Relaxed point defects in S8O (Pca21)

Each is one defect in a periodic cell, named by the atoms that it adds and removes. Nearby atoms may have rearranged, and its site needn't be the most stable one. Unless it was free, the lattice is the bulk crystal's, which may come from another functional.

One interstitial C atom (CO8S64, charge +2), loosely relaxed in r2SCAN+rVV10:
73
Lattice="0 8.0104 -7.9094 0 -8.0104 -7.9094 -13.1763 0 0" pbc="T T T"
S -4.69 0.041 -14.779
S -11.392 0.715 -14.252
O -8.718 -1.54 -13.315
O -2.455 1.318 -13.22
S -5.327 -2.526 -12.68
S -1.829 -3.448 -12.357
S -11.573 2.042 -12.45
S -9.588 -1.519 -12.129
S -13.002 -3.497 -11.882
S -3.164 1.436 -11.933
S -6.097 3.723 -11.939
S -6.882 0.251 -11.777
S -0.464 -0.382 -11.585
S -9.328 -3.578 -11.23
S -5.386 -1.079 -11.234
S -2.479 3.411 -11.115
S -2.805 -4.5 -10.961
S -12.064 0.787 -10.914
S -8.516 -0.165 -10.718
S -2.104 0.06 -10.57
O -10.903 -1.572 -9.506
O -4.169 1.636 -9.396
C -10.669 6.375 -9.161
S -7.762 -5.414 -8.894
S -11.684 -4.351 -8.686
S -1.373 -2.567 -8.673
S -7.911 2.731 -8.746
S -5.015 4.453 -8.65
S -0.905 5.734 -8.634
S -4.953 -3.634 -8.517
S -10.127 -1.536 -8.248
S -3.466 -6.564 -8.054
S -6.975 -3.728 -8.061
S -3.49 1.622 -8.076
S -11.706 3.265 -8.139
S -0.481 -4.274 -8.021
S -0.504 3.835 -7.996
S -6.984 4.393 -8.004
S -6.309 7.791 -8.003
S -6.321 -0.07 -7.921
S -9.833 6.401 -7.856
S -12.986 0.182 -7.794
S -13.028 -7.41 -7.469
S -7.765 -6.866 -7.454
S -10.484 -3.531 -7.327
S -7.826 1.235 -7.343
S -1.258 -1.173 -7.187
S -3.86 3.651 -7.238
S -3.929 -4.604 -7.106
S -1.126 7.007 -7.029
S -11.239 -0.165 -6.891
S -4.698 0.269 -6.817
S -10.909 3.681 -6.29
O -8.748 -1.601 -5.743
O -2.334 1.696 -5.373
S -12.43 2.843 -5.101
S -8.036 -4.443 -4.752
S -1.395 -4.017 -4.773
S -5.227 -2.627 -4.837
S -8.071 3.619 -4.651
S -9.552 -1.539 -4.506
S -12.573 -4.106 -4.388
S -0.146 -0.024 -4.098
S -6.776 0.194 -4.087
S -3.03 1.555 -4.082
S -6.124 3.781 -3.97
S -11.816 1.352 -3.758
S -9.255 -3.513 -3.483
S -5.322 -1.136 -3.437
S -8.485 -0.159 -3.124
S -1.641 0.298 -2.823
O -11.289 -1.64 -2.247
O -4.069 1.483 -1.5

One interstitial C atom (CO8S64, charge +4), loosely relaxed in r2SCAN+rVV10:
73
Lattice="0 8.0104 -7.9094 0 -8.0104 -7.9094 -13.1763 0 0" pbc="T T T"
S -4.808 0.075 -14.751
S -11.886 0.244 -14.547
O -2.511 1.554 -13.351
O -9.117 -1.529 -13.251
S -5.388 -2.459 -12.692
S -11.473 2.373 -12.52
S -3.221 1.525 -12.055
S -12.685 -3.743 -12.035
S -0.561 -0.308 -12.029
S -9.766 -1.611 -11.92
S -5.986 3.817 -11.912
S -7.016 0.245 -11.707
S -12.019 0.739 -11.39
S -5.486 -1.056 -11.2
S -9.212 -3.581 -11.063
S -9.105 4.659 -11.125
S -2.59 3.369 -10.966
S -2.074 0.078 -10.823
S -8.655 -0.176 -10.643
O -4.249 1.637 -9.501
O -10.458 6.598 -9.257
O -11.049 -2.118 -9.214
S -1.038 5.314 -9.013
S -4.849 -3.68 -8.775
S -1.635 -2.546 -8.804
S -7.75 -5.222 -8.666
S -7.924 2.772 -8.666
S -11.374 3.711 -8.573
S -5.031 4.492 -8.592
S -3.565 -6.789 -8.163
S -3.538 1.585 -8.197
S -6.726 -3.594 -7.952
S -10.246 -1.766 -8.045
S -6.405 -0.054 -7.964
S -12.988 0.025 -8.046
S -0.174 3.772 -8
S -1.728 -4.285 -7.879
S -6.985 4.403 -7.873
S -9.882 6.507 -7.916
S -6.5 7.866 -7.892
S -1.319 6.87 -7.697
S -11.213 -4.992 -7.514
S -1.389 -1.065 -7.329
S -7.871 1.249 -7.293
S -3.867 3.585 -7.256
S -7.779 -6.682 -7.234
S -3.817 -4.557 -7.242
S -10.386 4.674 -7.071
S -11.344 -0.251 -6.924
S -4.726 0.216 -6.931
S -10.395 -3.466 -6.488
C -11.573 -6.117 -6.301
O -2.285 1.517 -5.656
O -9.021 -1.391 -5.493
S -11.839 2.609 -4.969
S -5.132 -2.524 -4.804
S -1.479 4.375 -4.78
S -7.978 -4.272 -4.58
S -8.105 3.615 -4.599
S -1.546 -3.768 -4.537
S -2.997 1.489 -4.365
S -12.794 -3.727 -4.124
S -9.567 -1.345 -4.108
S -0.137 -0.214 -4.123
S -6.68 0.291 -4.065
S -6.108 3.792 -4.056
S -11.83 1.132 -3.569
S -5.226 -1.03 -3.415
S -2.64 3.469 -3.442
S -1.796 0.099 -3.064
S -8.327 0.044 -2.969
O -4.241 1.354 -1.546
S -0.005 0.295 -0.394

One interstitial C atom (CO8S64), loosely relaxed in r2SCAN+rVV10:
73
Lattice="0 8.0104 -7.9094 0 -8.0104 -7.9094 -13.1763 0 0" pbc="T T T"
S -10.987 -0.254 -15.339
S -4.571 0.202 -14.616
O -8.744 -1.403 -13.315
O -2.328 1.646 -13.249
S -12.027 2.585 -13.187
S -5.311 -2.525 -12.622
S -9.552 -1.348 -12.089
S -12.781 -3.706 -11.944
S -2.969 1.672 -11.919
S -6.1 3.74 -11.934
S -0.183 -0.092 -11.805
S -6.764 0.324 -11.759
S -11.777 1.255 -11.658
S -5.303 -1.047 -11.21
S -9.273 4.395 -11.25
S -9.296 -3.345 -11.103
S -2.477 3.69 -11.065
S -2.681 -4.544 -11.011
S -8.413 -0.013 -10.7
S -1.682 0.418 -10.597
O -10.964 6.184 -9.631
O -10.768 -1.34 -9.423
O -4.129 -6.472 -9.326
O -4.099 1.653 -9.295
S -12.787 3.478 -9.245
S -1.173 -2.517 -8.852
S -7.722 -5.46 -8.808
S -11.512 -4.272 -8.709
S -7.753 2.682 -8.713
S -4.958 -3.601 -8.544
S -10.914 3.215 -8.452
C -10.796 6.244 -8.432
S -4.966 4.46 -8.335
S -1.733 5.626 -8.276
S -0.33 -4.218 -8.111
S -10.04 -1.392 -8.137
S -12.878 -7.765 -8.039
S -3.411 -6.453 -8.032
S -6.956 -3.75 -7.997
S -3.485 1.557 -7.953
S -6.311 -0.151 -7.866
S -7.005 4.395 -7.934
S -12.867 0.246 -7.792
S -6.161 7.8 -7.831
S -0.946 3.8 -7.74
S -7.701 -6.913 -7.368
S -1.184 -1.128 -7.353
S -10.358 -3.432 -7.317
S -7.734 1.224 -7.26
S -10.583 4.894 -7.326
S -3.842 -4.457 -7.134
S -1.046 7.098 -7.037
S -4.08 3.425 -6.887
S -4.645 0.072 -6.794
S -11.243 -0.171 -6.719
O -8.87 -1.549 -5.475
O -2.401 1.536 -5.373
S -11.986 2.625 -4.868
S -5.296 -2.559 -4.785
S -8.063 -4.427 -4.697
S -1.544 -3.5 -4.715
S -12.655 -3.651 -4.492
S -8.164 3.733 -4.539
S -1.634 4.411 -4.506
S -9.644 -1.59 -4.215
S -3.094 1.496 -4.066
S -0.293 -0.201 -3.931
S -6.187 3.826 -3.908
S -6.909 0.179 -3.815
S -11.97 1.153 -3.439
S -5.373 -1.131 -3.328
S -8.544 -0.283 -2.779
S -1.905 0.111 -2.805

One interstitial C atom (CO8S64, charge -2), loosely relaxed in r2SCAN+rVV10:
73
Lattice="0 8.0104 -7.9094 0 -8.0104 -7.9094 -13.1763 0 0" pbc="T T T"
S -4.706 0.15 -14.634
S -11.225 0.431 -14.23
O -8.582 -1.568 -13.359
O -2.512 1.538 -13.255
S -12.152 2.549 -12.78
S -5.308 -2.512 -12.601
S -9.565 -1.479 -12.276
S -6.085 3.76 -11.979
S -12.7 -3.829 -11.902
S -3.195 1.514 -11.938
S -6.893 0.304 -11.799
S -0.342 -0.18 -11.717
S -5.445 -1.052 -11.171
S -12.162 1.276 -11.163
S -2.647 -4.538 -11.089
S -9.235 -3.391 -11.102
S -2.763 3.5 -10.999
S -8.624 0.005 -10.859
S -2.035 0.09 -10.691
O -10.953 -1.504 -9.509
O -4.215 -6.473 -9.293
O -4.231 1.648 -9.31
C -10.572 6.264 -9.339
S -7.673 2.738 -8.959
S -7.723 -5.426 -8.887
S -1.291 -2.597 -8.723
S -11.644 -4.376 -8.612
S -0.887 5.477 -8.611
S -4.916 -3.618 -8.519
S -4.902 4.515 -8.477
S -10.162 -1.461 -8.261
S -11.481 3.213 -8.349
S -6.94 -3.728 -8.058
S -6.943 4.402 -8.055
S -3.487 -6.516 -8.006
S -0.438 -4.293 -7.953
S -3.517 1.578 -8.016
S -9.805 6.325 -8.015
S -6.37 -0.078 -7.931
S -12.973 0.247 -7.854
S -0.272 3.64 -7.881
S -6.274 7.797 -7.893
S -12.736 -7.643 -7.633
S -7.807 -6.889 -7.468
S -7.885 1.309 -7.507
S -10.471 -3.472 -7.287
S -1.244 -1.157 -7.273
S -1.002 6.95 -7.163
S -3.888 -4.524 -7.073
S -3.865 3.571 -7.064
S -11.271 -0.099 -6.887
S -4.793 0.247 -6.764
S -10.294 3.505 -6.76
O -8.72 -1.593 -5.788
O -2.501 1.451 -5.368
S -8.027 -4.436 -4.806
S -5.283 -2.538 -4.831
S -9.618 -1.576 -4.613
S -11.853 2.417 -4.616
S -1.502 4.283 -4.602
S -1.716 -3.568 -4.5
S -8.102 3.633 -4.501
S -6.934 0.247 -4.117
S -3.19 1.487 -4.054
S -12.903 -3.663 -4.005
S -6.109 3.794 -3.918
S -0.421 -0.282 -3.784
S -9.255 -3.515 -3.552
S -5.49 -1.077 -3.413
S -8.67 -0.107 -3.214
S -12.179 1.032 -3.075
S -2.12 0.02 -2.79
O -11.135 -1.776 -2.475

One interstitial C atom (CO8S64, charge -1, atomic moments summing to 0.6 μB), loosely relaxed in r2SCAN+rVV10:
73
Lattice="0 8.0104 -7.9094 0 -8.0104 -7.9094 -13.1763 0 0" pbc="T T T"
S -4.71 0.171 -14.639
S -11.372 0.332 -14.451
O -8.695 -1.457 -13.293
O -2.477 1.553 -13.275
S -12.109 2.631 -12.736
S -5.336 -2.511 -12.629
S -9.591 -1.41 -12.132
S -3.164 1.518 -11.963
S -6.076 3.758 -11.988
S -12.722 -3.856 -11.876
S -0.33 -0.174 -11.805
S -6.856 0.294 -11.759
S -5.386 -1.061 -11.188
S -12.093 1.227 -11.231
S -2.68 -4.553 -11.077
S -9.273 -3.383 -11.1
S -2.749 3.49 -11.009
S -8.53 -0.028 -10.727
S -1.975 0.117 -10.713
O -10.917 -1.506 -9.489
O -4.221 -6.474 -9.314
O -4.184 1.624 -9.309
C -10.497 6.268 -9.242
S -7.6 2.739 -8.955
S -7.729 -5.382 -8.883
S -1.285 -2.605 -8.752
S -1.055 5.405 -8.659
S -11.629 -4.374 -8.604
S -4.917 -3.603 -8.537
S -11.572 3.236 -8.424
S -4.821 4.493 -8.448
S -10.153 -1.462 -8.223
S -6.939 -3.686 -8.063
S -6.865 4.406 -8.067
S -3.497 -6.504 -8.025
S -0.431 -4.29 -7.977
S -3.48 1.544 -8.011
S -9.63 6.301 -7.967
S -6.335 -0.1 -7.926
S -12.981 0.213 -7.879
S -0.372 3.612 -7.912
S -6.298 7.831 -7.874
S -12.947 -7.699 -7.717
S -7.815 1.306 -7.503
S -7.79 -6.819 -7.438
S -10.476 -3.467 -7.263
S -1.259 -1.17 -7.296
S -1.149 6.847 -7.186
S -3.892 -4.513 -7.09
S -3.828 3.519 -7.026
S -11.296 -0.112 -6.874
S -10.368 3.497 -6.878
S -4.752 0.211 -6.761
O -8.758 -1.57 -5.759
O -2.474 1.447 -5.359
S -8.029 -4.416 -4.777
S -5.275 -2.529 -4.808
S -9.616 -1.54 -4.555
S -11.883 2.41 -4.635
S -8.147 3.704 -4.552
S -1.525 4.283 -4.569
S -1.71 -3.573 -4.506
S -6.915 0.247 -4.108
S -3.179 1.475 -4.056
S -12.879 -3.667 -4.005
S -6.155 3.797 -3.961
S -0.426 -0.302 -3.812
S -9.234 -3.486 -3.507
S -5.467 -1.063 -3.39
S -8.656 -0.06 -3.189
S -12.147 1.004 -3.144
S -2.099 0.018 -2.786
O -11.151 -1.753 -2.314

One interstitial C atom (CO8S64, charge +1, atomic moments summing to 0.7 μB), loosely relaxed in r2SCAN+rVV10:
73
Lattice="0 8.0104 -7.9094 0 -8.0104 -7.9094 -13.1763 0 0" pbc="T T T"
S -11.048 -0.491 -15.159
S -4.597 0.206 -14.645
O -8.822 -1.489 -13.34
O -2.321 1.632 -13.245
S -11.974 2.606 -13.041
S -5.312 -2.532 -12.662
S -9.583 -1.417 -12.082
S -12.737 -3.659 -11.94
S -2.99 1.612 -11.93
S -6.083 3.773 -11.934
S -0.211 -0.14 -11.834
S -6.794 0.298 -11.818
S -11.799 1.194 -11.569
S -5.321 -1.051 -11.25
S -9.226 4.491 -11.236
S -9.269 -3.391 -11.078
S -2.652 -4.476 -11.008
S -2.527 3.614 -11
S -8.44 -0.031 -10.748
S -1.732 0.304 -10.63
O -11.044 6.133 -9.569
O -10.787 -1.379 -9.414
O -4.109 -6.428 -9.337
O -4.104 1.643 -9.326
S -12.913 3.147 -9.171
S -7.726 -5.414 -8.805
S -1.207 -2.57 -8.763
S -7.731 2.703 -8.749
S -10.84 3.143 -8.708
S -11.514 -4.279 -8.63
S -4.952 -3.568 -8.524
S -1.629 5.669 -8.503
S -4.964 4.493 -8.426
C -10.889 6.101 -8.375
S -10.04 -1.389 -8.14
S -12.781 -7.738 -8.019
S -3.423 -6.427 -8.026
S -0.32 -4.244 -7.999
S -6.951 -3.712 -7.987
S -3.475 1.579 -7.988
S -6.3 -0.122 -7.878
S -6.983 4.412 -7.948
S -6.195 7.83 -7.859
S -12.903 0.197 -7.8
S -0.806 3.919 -7.672
S -7.721 -6.874 -7.372
S -10.637 4.636 -7.37
S -10.37 -3.4 -7.251
S -1.209 -1.165 -7.288
S -7.75 1.238 -7.307
S -1.123 7.155 -7.227
S -3.86 -4.45 -7.108
S -3.996 3.515 -6.99
S -4.657 0.153 -6.783
S -11.252 -0.126 -6.747
O -8.864 -1.473 -5.49
O -2.376 1.625 -5.388
S -11.972 2.671 -4.889
S -5.283 -2.519 -4.78
S -8.051 -4.383 -4.679
S -1.542 -3.523 -4.584
S -8.147 3.693 -4.527
S -1.594 4.49 -4.485
S -12.653 -3.671 -4.295
S -9.627 -1.504 -4.226
S -3.07 1.576 -4.083
S -0.279 -0.156 -3.955
S -6.157 3.812 -3.935
S -6.879 0.23 -3.833
S -11.95 1.191 -3.473
S -5.367 -1.092 -3.32
S -8.536 -0.194 -2.809
S -1.881 0.185 -2.823

One interstitial C atom (CO8S64, charge +3, atomic moments summing to 0.6 μB), loosely relaxed in r2SCAN+rVV10:
73
Lattice="0 8.0104 -7.9094 0 -8.0104 -7.9094 -13.1763 0 0" pbc="T T T"
S -4.791 0.077 -14.716
S -11.877 0.208 -14.575
O -2.513 1.573 -13.342
O -9.126 -1.478 -13.247
S -5.383 -2.468 -12.692
S -11.499 2.423 -12.611
S -12.679 -3.74 -12.035
S -0.52 -0.259 -12.015
S -3.214 1.539 -12.038
S -9.774 -1.585 -11.917
S -5.947 3.816 -11.858
S -7.016 0.235 -11.683
S -11.996 0.822 -11.412
S -2.629 -4.527 -11.339
S -5.481 -1.071 -11.195
S -9.234 -3.571 -11.079
S -9.084 4.629 -11.121
S -2.646 3.403 -10.962
S -2.031 0.118 -10.812
S -8.652 -0.179 -10.617
O -4.247 1.624 -9.47
O -11.041 -2.159 -9.199
S -1.089 5.307 -9.009
S -4.811 -3.685 -8.77
S -1.612 -2.566 -8.795
S -7.7 -5.262 -8.721
S -7.903 2.74 -8.674
S -11.371 3.795 -8.581
S -5.029 4.478 -8.546
S -3.525 1.572 -8.173
S -3.544 -6.791 -8.132
S -6.709 -3.626 -7.984
S -10.22 -1.832 -8.029
S -12.961 -0.001 -8.017
S -0.178 3.769 -8.036
S -9.998 6.679 -7.952
S -6.388 -0.09 -7.946
S -6.994 4.382 -7.87
S -6.473 7.838 -7.876
S -1.698 -4.294 -7.847
S -1.349 6.85 -7.681
S -11.296 -5.044 -7.628
S -7.764 -6.693 -7.26
S -1.4 -1.063 -7.343
S -7.858 1.223 -7.295
S -3.803 -4.563 -7.221
S -3.873 3.554 -7.211
S -10.418 4.797 -7.09
S -11.362 -0.351 -6.866
S -4.712 0.194 -6.906
S -10.241 -3.589 -6.62
C -11.568 -6.153 -6.347
O -2.291 1.522 -5.638
O -8.956 -1.444 -5.495
S -11.841 2.613 -4.976
S -5.138 -2.517 -4.794
S -1.472 4.383 -4.778
S -7.921 -4.295 -4.558
S -8.118 3.633 -4.609
S -1.639 -3.693 -4.542
S -3.005 1.5 -4.346
S -12.877 -3.637 -4.18
S -9.557 -1.408 -4.136
S -0.152 -0.198 -4.119
S -6.694 0.28 -4.051
S -6.122 3.786 -4.061
S -11.835 1.138 -3.571
S -5.218 -1.024 -3.403
S -1.804 0.122 -3.052
S -8.341 0.001 -2.963
O -4.213 1.341 -1.52
O -10.6 -1.29 -1.379
S -0.04 0.278 -0.373

One interstitial Cl atom (ClO8S64, charge -1), loosely relaxed in r2SCAN+rVV10:
73
Lattice="0 8.0104 -7.9094 0 -8.0104 -7.9094 -13.1763 0 0" pbc="T T T"
S -11.319 -0.18 -14.953
S -4.561 0.085 -14.844
Cl -9.659 1.857 -13.676
O -8.988 -1.549 -13.404
O -2.431 1.636 -13.353
S -5.451 -2.581 -12.778
S -12.087 2.88 -12.616
S -9.727 -1.43 -12.134
S -3.171 1.52 -12.076
S -12.709 -3.707 -11.948
S -0.275 -0.073 -11.913
S -6.918 0.258 -11.931
S -5.904 3.925 -11.734
S -5.438 -1.092 -11.381
S -12.114 1.354 -11.233
S -2.644 -4.46 -11.125
S -9.359 -3.399 -11.093
S -9.093 4.508 -11.143
S -2.825 3.45 -11
S -1.973 0.094 -10.866
S -8.524 -0.103 -10.818
O -4.08 -6.419 -9.423
O -10.835 -1.491 -9.443
O -4.249 1.538 -9.38
S -7.814 -5.574 -8.834
S -1.206 -2.575 -8.758
S -7.741 2.571 -8.801
S -1.388 5.296 -8.763
S -5.069 -3.662 -8.553
S -11.688 3.534 -8.629
S -11.576 -4.373 -8.543
S -4.962 4.374 -8.41
S -10.14 6.418 -8.25
S -10.08 -1.495 -8.168
S -3.396 -6.448 -8.108
S -3.502 1.46 -8.106
S -6.096 7.726 -8.133
S -7.057 -3.88 -7.986
S -0.487 3.639 -7.975
S -0.38 -4.251 -7.928
S -6.289 -0.267 -7.938
S -12.886 0.236 -7.889
S -6.985 4.248 -7.931
S -7.663 -7.083 -7.458
S -7.754 1.093 -7.384
S -1.319 6.798 -7.385
S -1.187 -1.112 -7.33
S -10.527 4.44 -7.289
S -3.932 -4.506 -7.152
S -10.414 -3.471 -7.193
S -3.935 3.376 -7.03
S -4.645 0.036 -6.851
S -11.232 -0.122 -6.836
O -8.864 -1.596 -5.521
O -2.361 1.563 -5.44
S -11.92 2.604 -4.853
S -5.136 -2.45 -4.769
S -8.285 3.659 -4.562
S -1.527 4.428 -4.612
S -7.841 -4.386 -4.513
S -1.85 -3.472 -4.443
S -9.595 -1.587 -4.233
S -3.079 1.569 -4.145
S -0.305 -0.176 -3.967
S -6.876 0.276 -4.037
S -6.274 3.767 -4.024
S -13.022 -3.525 -3.888
S -5.275 -0.909 -3.446
S -11.964 1.134 -3.43
S -8.501 -0.127 -2.957
S -1.914 0.187 -2.859
O -10.809 -1.665 -1.662
S -13.004 0.071 -0.157

One interstitial Cl atom (ClO8S64, charge +1), loosely relaxed in r2SCAN+rVV10:
73
Lattice="0 8.0104 -7.9094 0 -8.0104 -7.9094 -13.1763 0 0" pbc="T T T"
S -11.208 -0.069 -14.688
S -4.704 0.23 -14.736
O -8.886 -1.429 -13.388
O -2.416 1.705 -13.306
S -5.249 -2.541 -12.792
S -11.826 2.647 -12.428
S -9.587 -1.453 -12.084
S -3.107 1.584 -12.007
S -12.817 -3.786 -11.898
S -0.269 -0.145 -11.911
S -6.782 0.245 -11.859
S -6.182 3.733 -11.909
S -12.67 4.281 -11.552
S -5.289 -1.099 -11.339
S -9.181 -3.464 -11.222
S -11.941 1.067 -11.156
S -2.77 -4.608 -11.106
S -9.222 4.578 -10.974
S -2.674 3.469 -10.897
S -8.412 -0.113 -10.772
S -1.929 0.111 -10.835
O -4.292 -6.41 -9.427
O -4.224 1.443 -9.398
O -10.717 -1.439 -9.314
O -10.786 6.429 -9.308
S -1.17 -2.439 -9.217
S -0.191 -4.351 -8.885
S -7.914 -5.411 -8.784
S -7.817 2.605 -8.764
S -11.15 -4.395 -8.743
S -5.162 -3.551 -8.594
S -1.192 5.388 -8.634
S -4.961 4.314 -8.53
S -11.539 3.611 -8.345
S -3.573 -6.402 -8.131
S -3.517 1.403 -8.098
S -7.14 -3.702 -7.979
S -10.073 -1.434 -7.991
S -10.04 6.51 -8.034
S -12.844 -7.82 -7.877
S -6.368 -0.241 -7.911
S -6.951 4.259 -7.941
S -6.337 7.86 -7.902
S -12.917 0.163 -7.83
S -0.369 3.724 -7.795
S -1.154 -1.383 -7.522
S -7.853 -6.866 -7.341
S -7.819 1.134 -7.34
S -1.164 6.9 -7.264
S -4.014 -4.402 -7.215
S -3.855 3.387 -7.153
S -10.614 -3.475 -7.122
Cl -0.649 -4.572 -6.965
S -10.446 4.576 -6.986
S -4.728 0.055 -6.818
S -11.388 -0.252 -6.651
O -9.124 -1.573 -5.389
O -2.388 1.408 -5.401
S -5.377 -2.59 -4.803
S -11.976 2.514 -4.736
S -8.049 3.684 -4.704
S -1.651 4.299 -4.58
S -8.201 -4.379 -4.491
S -1.492 -3.564 -4.256
S -3.148 1.406 -4.135
S -6.071 3.772 -4.093
S -9.744 -1.51 -4.042
S -6.908 0.203 -3.983
S -0.344 -0.275 -3.816
S -5.439 -1.126 -3.368
S -12.031 1.081 -3.283
S -8.552 -0.051 -2.887
S -1.983 0.104 -2.754

One interstitial Cl atom (ClO8S64, atomic moments summing to 0.8 μB), loosely relaxed in r2SCAN+rVV10:
73
Lattice="0 8.0104 -7.9094 0 -8.0104 -7.9094 -13.1763 0 0" pbc="T T T"
S -4.446 0.05 -14.879
S -11.318 -0.322 -14.597
Cl -9.788 1.568 -13.798
O -8.995 -1.619 -13.34
O -2.393 1.617 -13.333
S -5.424 -2.606 -12.814
S -12.177 2.881 -12.593
S -3.175 1.5 -12.082
S -12.756 -3.666 -11.982
S -9.699 -1.525 -12.041
S -6.121 3.755 -11.952
S -6.908 0.202 -11.919
S -0.298 -0.081 -11.819
S -5.4 -1.126 -11.405
S -12.149 1.38 -11.183
S -9.234 4.532 -11.152
S -2.673 -4.466 -11.14
S -9.298 -3.488 -11.044
S -2.903 3.456 -11.02
S -8.495 -0.156 -10.78
S -2.006 0.112 -10.801
O -4.029 -6.417 -9.445
O -10.821 -1.509 -9.43
O -4.283 1.505 -9.41
S -7.689 -5.564 -8.897
S -1.248 -2.568 -8.771
S -7.818 2.572 -8.811
S -1.254 5.485 -8.765
S -11.63 3.669 -8.607
S -11.615 -4.361 -8.543
S -4.984 -3.649 -8.544
S -5.019 4.355 -8.534
S -5.968 7.709 -8.193
S -3.321 -6.445 -8.144
S -10.1 -1.485 -8.138
S -3.53 1.467 -8.137
S -10.02 6.469 -8.103
S -6.972 -3.885 -7.993
S -0.422 3.799 -7.954
S -7.017 4.248 -7.971
S -12.829 -7.798 -7.861
S -0.421 -4.237 -7.936
S -6.324 -0.243 -7.925
S -12.915 0.239 -7.91
S -7.529 -7.116 -7.567
S -1.225 -1.098 -7.351
S -7.811 1.102 -7.39
S -1.221 6.958 -7.357
S -10.467 -3.458 -7.186
S -3.913 3.437 -7.157
S -10.462 4.491 -7.21
S -3.874 -4.539 -7.149
S -11.271 -0.102 -6.838
S -4.692 0.101 -6.834
O -8.95 -1.537 -5.5
O -2.365 1.561 -5.464
S -5.317 -2.604 -4.925
S -11.927 2.667 -4.884
S -8.115 -4.356 -4.634
S -1.58 4.445 -4.63
S -8.23 3.598 -4.54
S -1.904 -3.469 -4.447
S -9.649 -1.501 -4.198
S -3.059 1.552 -4.158
S -0.246 -0.143 -3.977
S -6.832 0.205 -4.043
S -6.211 3.734 -4.043
S -13.078 -3.51 -3.876
S -5.317 -1.118 -3.523
S -11.928 1.202 -3.462
S -8.44 -0.151 -2.922
S -1.854 0.203 -2.862
O -10.732 -1.503 -1.485

One interstitial Co atom (CoO8S64, charge +3), loosely relaxed in r2SCAN+rVV10:
73
Lattice="0 8.0104 -7.9094 0 -8.0104 -7.9094 -13.1763 0 0" pbc="T T T"
S -11.312 -0.072 -14.794
S -4.645 0.084 -14.559
O -8.871 -1.47 -13.38
Co -5.471 1.859 -13.361
O -2.59 1.456 -13.253
S -12.28 2.556 -12.851
S -5.13 -2.691 -12.59
S -3.602 1.691 -12.173
S -9.498 -1.315 -12.058
S -6.576 0.12 -12.123
S -6.342 3.545 -12.142
S -12.695 -3.767 -11.905
S -0.191 -0.251 -11.417
S -11.912 1.225 -11.36
S -5.106 -1.121 -11.291
S -3.08 3.572 -11.229
S -2.589 -4.688 -11.143
S -9.343 4.383 -11.14
S -9.132 -3.232 -11.013
S -8.195 0.233 -10.974
S -1.613 0.244 -10.067
O -10.511 -1.34 -9.366
O -4.574 1.694 -9.369
O -10.724 6.453 -9.412
S -1.192 -2.641 -9.099
S -1.244 5.392 -8.835
S -7.841 2.685 -8.734
S -7.903 -5.572 -8.646
S -11.565 -4.254 -8.499
S -11.582 3.671 -8.519
S -5.145 -3.858 -8.412
S -5.061 4.515 -8.41
S -1.155 -0.68 -8.241
S -3.719 1.584 -8.173
S -3.396 -6.635 -8.061
S -12.395 0.53 -8.07
S -10.077 6.533 -8.082
S -12.935 -7.798 -8.007
S -9.854 -1.431 -8.049
S -0.425 3.739 -7.984
S -0.385 -3.995 -7.879
S -7.119 -3.832 -7.923
S -6.433 -0.183 -7.888
S -7.074 4.357 -7.869
S -6.268 7.678 -7.796
S -1.234 6.88 -7.418
S -7.873 1.202 -7.321
S -7.591 -6.905 -7.092
S -10.448 -3.374 -7.119
S -3.973 3.508 -7.08
S -10.523 4.587 -7.103
S -4.223 -4.838 -6.841
S -4.779 0.154 -6.835
S -11.2 -0.161 -6.723
O -2.362 1.454 -5.568
O -8.956 -1.536 -5.372
S -5.558 -2.714 -5.092
S -11.781 2.605 -4.789
S -8.429 -4.515 -4.732
S -1.837 -3.583 -4.672
S -1.503 4.289 -4.605
S -8.076 3.753 -4.455
S -3.008 1.371 -4.242
S -9.655 -1.536 -4.069
S -0.127 -0.243 -4.056
S -13.072 -3.784 -4.031
S -6.798 0.038 -3.89
S -6.107 3.752 -3.801
S -5.333 -1.419 -3.56
S -11.867 1.103 -3.399
S -1.812 -0.017 -3.019
S -8.356 -0.348 -2.72
O -4.134 1.348 -1.413

One interstitial Co atom (CoO8S64, charge +1, atomic moments summing to 1.9 μB), loosely relaxed in r2SCAN+rVV10:
73
Lattice="0 8.0104 -7.9094 0 -8.0104 -7.9094 -13.1763 0 0" pbc="T T T"
S -4.644 -0.007 -14.872
S -11.272 -0.164 -14.681
O -2.058 1.822 -13.373
O -8.988 -1.559 -13.344
S -5.366 -2.605 -12.773
S -11.741 2.616 -12.743
S -3.001 1.597 -12.208
S -9.679 -1.518 -12.037
S -6.15 3.738 -11.972
S -6.863 0.201 -11.881
S -12.762 -3.733 -11.841
S -0.217 -0.152 -11.845
S -5.363 -1.13 -11.353
S -11.926 1.15 -11.242
S -2.688 -4.554 -11.078
S -9.266 -3.486 -11.079
S -2.78 3.535 -11.102
S -9.195 4.565 -11.039
S -8.486 -0.127 -10.776
S -1.885 0.253 -10.838
O -4.158 1.551 -9.465
O -10.823 -1.534 -9.361
O -10.766 6.47 -9.37
S -1.168 5.408 -8.859
S -7.826 2.576 -8.773
S -7.921 -5.482 -8.744
S -5.113 -3.695 -8.616
S -1.322 -2.632 -8.495
S -11.557 3.598 -8.54
S -5.025 4.385 -8.547
S -11.609 -4.411 -8.35
S -3.565 -6.597 -8.265
S -3.461 1.511 -8.156
S -10.067 -1.474 -8.093
S -10.069 6.486 -8.067
S -7.085 -3.789 -7.978
S -6.279 -0.227 -7.96
S -0.396 3.714 -8.029
S -12.879 -7.822 -7.891
S -7.008 4.248 -7.943
S -6.378 7.734 -7.928
S -12.892 0.209 -7.841
S -0.446 -4.34 -7.71
S -7.767 1.092 -7.368
S -1.203 6.847 -7.405
S -7.814 -6.932 -7.301
S -3.992 -4.646 -7.271
S -1.195 -1.107 -7.176
S -3.877 3.477 -7.194
S -10.43 -3.447 -7.094
S -10.499 4.512 -7.123
S -4.627 0.104 -6.896
S -11.229 -0.094 -6.796
O -2.299 1.576 -5.473
Co -0.699 -4.645 -5.367
O -8.95 -1.535 -5.431
S -5.415 -2.578 -4.917
S -11.93 2.618 -4.777
S -2.152 -3.264 -4.635
S -8.184 3.611 -4.571
S -8.174 -4.405 -4.543
S -1.577 4.419 -4.516
S -3.057 1.503 -4.206
S -12.419 -3.618 -4.138
S -9.646 -1.484 -4.126
S -6.846 0.228 -3.984
S -6.178 3.729 -4.038
S -0.244 -0.202 -3.932
S -5.364 -1.124 -3.47
S -11.946 1.142 -3.362
S -8.465 -0.099 -2.87
S -1.915 0.112 -2.892
O -4.296 1.442 -1.641
